Relaxed crystal structures

Cs4CuO4 (P-1), relaxed in r2SCAN:
{"group": "P-1", "cell": {"a": 6.978, "b": 6.969, "c": 10.237, "alpha": 78.67, "beta": 73.65, "gamma": 68.78}, "sites": [["Cu", "2i", 0.1679, 0.7215, 0.2422], ["O", "2i", 0.4046, 0.7831, 0.1364], ["O", "2i", 0.1241, 0.537, 0.1564], ["O", "2i", 0.2513, 0.5733, 0.3984], ["O", "2i", 0.9341, 0.9507, 0.2706], ["Cs", "2i", 0.1782, 0.1911, 1.0144], ["Cs", "2i", 0.5988, 0.318, 0.143], ["Cs", "2i", 0.0986, 0.2121, 0.3976], ["Cs", "2i", 0.626, 0.7023, 0.363]]}

Cs2CuO3 (C2/c), relaxed in r2SCAN:
{"group": "C2/c", "cell": {"a": 6.523, "b": 11.818, "c": 7.837, "beta": 105.45}, "sites": [["Cs", "4a", 0, 0, 0], ["Cs", "4e", 0, 0.3319, 0.75], ["Cu", "4e", 0, 0.3309, 0.25], ["O", "4e", 0, 0.1836, 0.25], ["O", "8f", 0.1879, 0.4, 0.1672]]}

Na5Cu4O9 (P-1), relaxed in r2SCAN:
{"group": "P-1", "cell": {"a": 5.237, "b": 5.334, "c": 7.711, "alpha": 101.23, "beta": 113.12, "gamma": 81.01}, "sites": [["O", "1a", 0, 0, 0], ["O", "2i", 0.8394, 0.5349, 0.0925], ["O", "2i", 0.5421, 0.1648, 0.2383], ["O", "2i", 0.3825, 0.6113, 0.3099], ["O", "2i", 0.0849, 0.2759, 0.4675], ["Cu", "2i", 0.1765, 0.3325, 0.1431], ["Cu", "2i", 0.7297, 0.4433, 0.3858], ["Na", "1f", 0.5, 0, 0.5], ["Na", "2i", 0.4206, 0.7815, 0.0621], ["Na", "2i", 0.9702, 0.9009, 0.2792]]}

Na2CuO3 (P-1), no spin, relaxed in r2SCAN:
{"group": "P-1", "cell": {"a": 3.503, "b": 4.931, "c": 8.371, "alpha": 95.72, "beta": 92.58, "gamma": 101.01}, "sites": [["Na", "2i", 0.0347, 0.0395, 0.1774], ["Na", "2i", 0.4582, 0.4588, 0.8078], ["Cu", "2i", 0.2497, 0.7506, 0.5005], ["O", "2i", 0.0342, 0.4495, 0.3553], ["O", "2i", 0.4551, 0.844, 0.9969], ["O", "2i", 0.468, 0.0512, 0.6427]]}

Rb4CuO4 (P-1), relaxed in r2SCAN:
{"group": "P-1", "cell": {"a": 6.78, "b": 6.804, "c": 9.373, "alpha": 83.83, "beta": 74.05, "gamma": 64.51}, "sites": [["Cu", "2i", 0.1327, 0.7313, 0.2557], ["O", "2i", 0.3388, 0.841, 0.1598], ["O", "2i", 0.1436, 0.5362, 0.1288], ["O", "2i", 0.2644, 0.5481, 0.3958], ["O", "2i", 0.8491, 0.943, 0.3265], ["Rb", "2i", 0.2302, 0.1923, 0.9614], ["Rb", "2i", 0.6151, 0.3348, 0.1376], ["Rb", "2i", 0.0769, 0.2415, 0.3648], ["Rb", "2i", 0.5125, 0.7643, 0.4308]]}
